Relaxed structures from a DFT study of ZnO (P63mc); wurtzite structure, in shear on (11-22) along [-1-123]

They can include metastable forms, forms that only their symmetry keeps from distorting, and reference structures, such as a clean host or a free molecule. Many lattices were held, and may come from another functional.

The crystal (ZnO), relaxed in r2SCAN with its shear strain held at 1.4% and its other strains free:
{"group": "Cc", "cell": {"a": 3.22, "b": 5.617, "c": 5.245, "beta": 90.46}, "sites": [["O", "4a", 0.4992, 0.1657, 0.8774], ["Zn", "4a", 0.0008, 0.3336, 0.9996]]}

The crystal (ZnO), relaxed in r2SCAN with its shear strain held at 3.5% and its other strains free:
{"group": "Cc", "cell": {"a": 3.191, "b": 5.623, "c": 5.285, "beta": 91.24}, "sites": [["O", "4a", 0.4978, 0.1645, 0.8759], ["Zn", "4a", 0.0022, 0.334, 0.0011]]}

The crystal (ZnO), relaxed in r2SCAN with its shear strain held at 7% and its other strains free:
{"group": "Cc", "cell": {"a": 3.146, "b": 5.637, "c": 5.342, "beta": 92.81}, "sites": [["O", "4a", 0.4949, 0.1626, 0.8738], ["Zn", "4a", 0.0051, 0.3349, 0.0032]]}

The crystal (ZnO), relaxed in r2SCAN with its shear strain held at 10.5% and its other strains free:
{"group": "Cc", "cell": {"a": 3.105, "b": 5.651, "c": 5.392, "beta": 94.63}, "sites": [["O", "4a", 0.4912, 0.1608, 0.8719], ["Zn", "4a", 0.0088, 0.3358, 0.0051]]}

The crystal (ZnO), relaxed in r2SCAN with its shear strain held at 14% and its other strains free:
{"group": "Cc", "cell": {"a": 3.068, "b": 5.661, "c": 5.436, "beta": 96.61}, "sites": [["O", "4a", 0.4869, 0.1588, 0.87], ["Zn", "4a", 0.0131, 0.3363, 0.007]]}

The crystal (ZnO), relaxed in r2SCAN with its shear strain held at 17.5% and its other strains free:
{"group": "Cc", "cell": {"a": 3.036, "b": 5.675, "c": 5.472, "beta": 98.81}, "sites": [["O", "4a", 0.4819, 0.1568, 0.8684], ["Zn", "4a", 0.0181, 0.3367, 0.0086]]}

The crystal (ZnO), relaxed in r2SCAN with its shear strain held at 21% and its other strains free:
{"group": "Cc", "cell": {"a": 3.007, "b": 5.692, "c": 5.502, "beta": 101.13}, "sites": [["O", "4a", 0.4764, 0.1544, 0.8667], ["Zn", "4a", 0.0236, 0.3368, 0.0103]]}

The crystal (ZnO), relaxed in r2SCAN with its shear strain held at 28% and its other strains free:
{"group": "Cc", "cell": {"a": 2.957, "b": 5.722, "c": 5.522, "beta": 105.03}, "sites": [["O", "4a", 0.1499, 0.1003, 0.8623], ["Zn", "4a", 0.2271, 0.4127, 0.0147]]}

The crystal (ZnO), relaxed in r2SCAN with its shear strain held at 26.25% and its other strains free:
{"group": "Cc", "cell": {"a": 2.969, "b": 5.713, "c": 5.537, "beta": 104.74}, "sites": [["O", "4a", 0.4662, 0.151, 0.8635], ["Zn", "4a", 0.0338, 0.3371, 0.0135]]}

The crystal (ZnO), relaxed in r2SCAN with its shear strain held at 24.5% and its other strains free:
{"group": "Cc", "cell": {"a": 2.981, "b": 5.705, "c": 5.526, "beta": 103.54}, "sites": [["O", "4a", 0.4698, 0.1523, 0.8646], ["Zn", "4a", 0.0302, 0.3371, 0.0124]]}

The crystal (ZnO), relaxed in PBEsol with its shear strain held at 1.4% and its other strains free:
{"group": "Cc", "cell": {"a": 3.211, "b": 5.603, "c": 5.244, "beta": 90.48}, "sites": [["O", "4a", 0.4992, 0.1658, 0.877], ["Zn", "4a", 0.0008, 0.3337, 0]]}

The crystal (ZnO), relaxed in PBEsol with its shear strain held at 3.5% and its other strains free:
{"group": "Cc", "cell": {"a": 3.182, "b": 5.61, "c": 5.283, "beta": 91.28}, "sites": [["O", "4a", 0.4978, 0.1646, 0.8755], ["Zn", "4a", 0.0022, 0.3343, 0.0015]]}

The crystal (ZnO), relaxed in PBEsol with its shear strain held at 7% and its other strains free:
{"group": "Cc", "cell": {"a": 3.137, "b": 5.624, "c": 5.34, "beta": 92.85}, "sites": [["O", "4a", 0.4948, 0.1626, 0.8734], ["Zn", "4a", 0.0052, 0.3351, 0.0036]]}

The crystal (ZnO), relaxed in PBEsol with its shear strain held at 10.5% and its other strains free:
{"group": "Cc", "cell": {"a": 3.095, "b": 5.638, "c": 5.389, "beta": 94.64}, "sites": [["O", "4a", 0.4911, 0.1605, 0.8716], ["Zn", "4a", 0.0089, 0.3357, 0.0054]]}

The crystal (ZnO), relaxed in PBEsol with its shear strain held at 14% and its other strains free:
{"group": "Cc", "cell": {"a": 3.058, "b": 5.653, "c": 5.431, "beta": 96.65}, "sites": [["O", "4a", 0.4868, 0.1585, 0.8698], ["Zn", "4a", 0.0131, 0.3363, 0.0072]]}

The crystal (ZnO), relaxed in PBEsol with its shear strain held at 17.5% and its other strains free:
{"group": "Cc", "cell": {"a": 3.025, "b": 5.669, "c": 5.466, "beta": 98.85}, "sites": [["O", "4a", 0.4819, 0.1564, 0.8682], ["Zn", "4a", 0.0181, 0.3367, 0.0088]]}

The crystal (ZnO), relaxed in PBEsol with its shear strain held at 21% and its other strains free:
{"group": "Cc", "cell": {"a": 2.996, "b": 5.687, "c": 5.494, "beta": 101.17}, "sites": [["O", "4a", 0.4762, 0.1541, 0.8665], ["Zn", "4a", 0.0238, 0.3371, 0.0105]]}

The crystal (ZnO), relaxed in PBEsol with its shear strain held at 28% and its other strains free:
{"group": "Cc", "cell": {"a": 2.945, "b": 5.727, "c": 5.498, "beta": 104.86}, "sites": [["O", "4a", 0.1504, 0.1008, 0.8624], ["Zn", "4a", 0.2266, 0.4123, 0.0146]]}

The crystal (ZnO), relaxed in PBEsol with its shear strain held at 26.25% and its other strains free:
{"group": "Cc", "cell": {"a": 2.957, "b": 5.716, "c": 5.524, "beta": 104.86}, "sites": [["O", "4a", 0.4661, 0.1504, 0.8636], ["Zn", "4a", 0.0339, 0.3375, 0.0134]]}

The crystal (ZnO), relaxed in PBEsol with its shear strain held at 24.5% and its other strains free:
{"group": "Cc", "cell": {"a": 2.969, "b": 5.705, "c": 5.515, "beta": 103.62}, "sites": [["O", "4a", 0.4697, 0.1517, 0.8647], ["Zn", "4a", 0.0303, 0.3373, 0.0123]]}

The crystal (ZnO), relaxed in RPBE with its shear strain held at 1.4% and its other strains free:
{"group": "Cc", "cell": {"a": 3.299, "b": 5.756, "c": 5.384, "beta": 90.48}, "sites": [["O", "4a", 0.4993, 0.1658, 0.8773], ["Zn", "4a", 0.0007, 0.3336, 0.9997]]}

The crystal (ZnO), relaxed in RPBE with its shear strain held at 3.5% and its other strains free:
{"group": "Cc", "cell": {"a": 3.27, "b": 5.763, "c": 5.425, "beta": 91.27}, "sites": [["O", "4a", 0.4981, 0.1647, 0.876], ["Zn", "4a", 0.0019, 0.3341, 0.001]]}

The crystal (ZnO), relaxed in RPBE with its shear strain held at 7% and its other strains free:
{"group": "Cc", "cell": {"a": 3.224, "b": 5.776, "c": 5.487, "beta": 92.78}, "sites": [["O", "4a", 0.4956, 0.163, 0.874], ["Zn", "4a", 0.0044, 0.335, 0.003]]}

The crystal (ZnO), relaxed in RPBE with its shear strain held at 10.5% and its other strains free:
{"group": "Cc", "cell": {"a": 3.182, "b": 5.789, "c": 5.539, "beta": 94.56}, "sites": [["O", "4a", 0.4925, 0.161, 0.8724], ["Zn", "4a", 0.0075, 0.3357, 0.0046]]}

The crystal (ZnO), relaxed in RPBE with its shear strain held at 14% and its other strains free:
{"group": "Cc", "cell": {"a": 3.145, "b": 5.803, "c": 5.587, "beta": 96.52}, "sites": [["O", "4a", 0.4889, 0.1591, 0.8709], ["Zn", "4a", 0.0111, 0.3363, 0.0061]]}

The crystal (ZnO), relaxed in RPBE with its shear strain held at 17.5% and its other strains free:
{"group": "Cc", "cell": {"a": 3.112, "b": 5.819, "c": 5.627, "beta": 98.66}, "sites": [["O", "4a", 0.4848, 0.1572, 0.8695], ["Zn", "4a", 0.0152, 0.337, 0.0075]]}

The crystal (ZnO), relaxed in RPBE with its shear strain held at 21% and its other strains free:
{"group": "Cc", "cell": {"a": 3.083, "b": 5.835, "c": 5.662, "beta": 100.91}, "sites": [["O", "4a", 0.4802, 0.1553, 0.8681], ["Zn", "4a", 0.0198, 0.3377, 0.0089]]}

The crystal (ZnO), relaxed in RPBE with its shear strain held at 28% and its other strains free:
{"group": "Cc", "cell": {"a": 3.034, "b": 5.872, "c": 5.703, "beta": 105.15}, "sites": [["O", "4a", 0.1455, 0.0989, 0.8647], ["Zn", "4a", 0.2315, 0.4109, 0.0123]]}

The crystal (ZnO), relaxed in RPBE with its shear strain held at 31.5% and its other strains free:
{"group": "Cc", "cell": {"a": 3.01, "b": 5.892, "c": 5.589, "beta": 102.72}, "sites": [["O", "4a", 0.1506, 0.1011, 0.8622], ["Zn", "4a", 0.2264, 0.4102, 0.0148]]}

The crystal (ZnO), relaxed in RPBE with its shear strain held at 24.5% and its other strains free:
{"group": "Cc", "cell": {"a": 3.057, "b": 5.853, "c": 5.692, "beta": 103.27}, "sites": [["O", "4a", 0.4751, 0.1532, 0.8666], ["Zn", "4a", 0.0249, 0.3383, 0.0104]]}
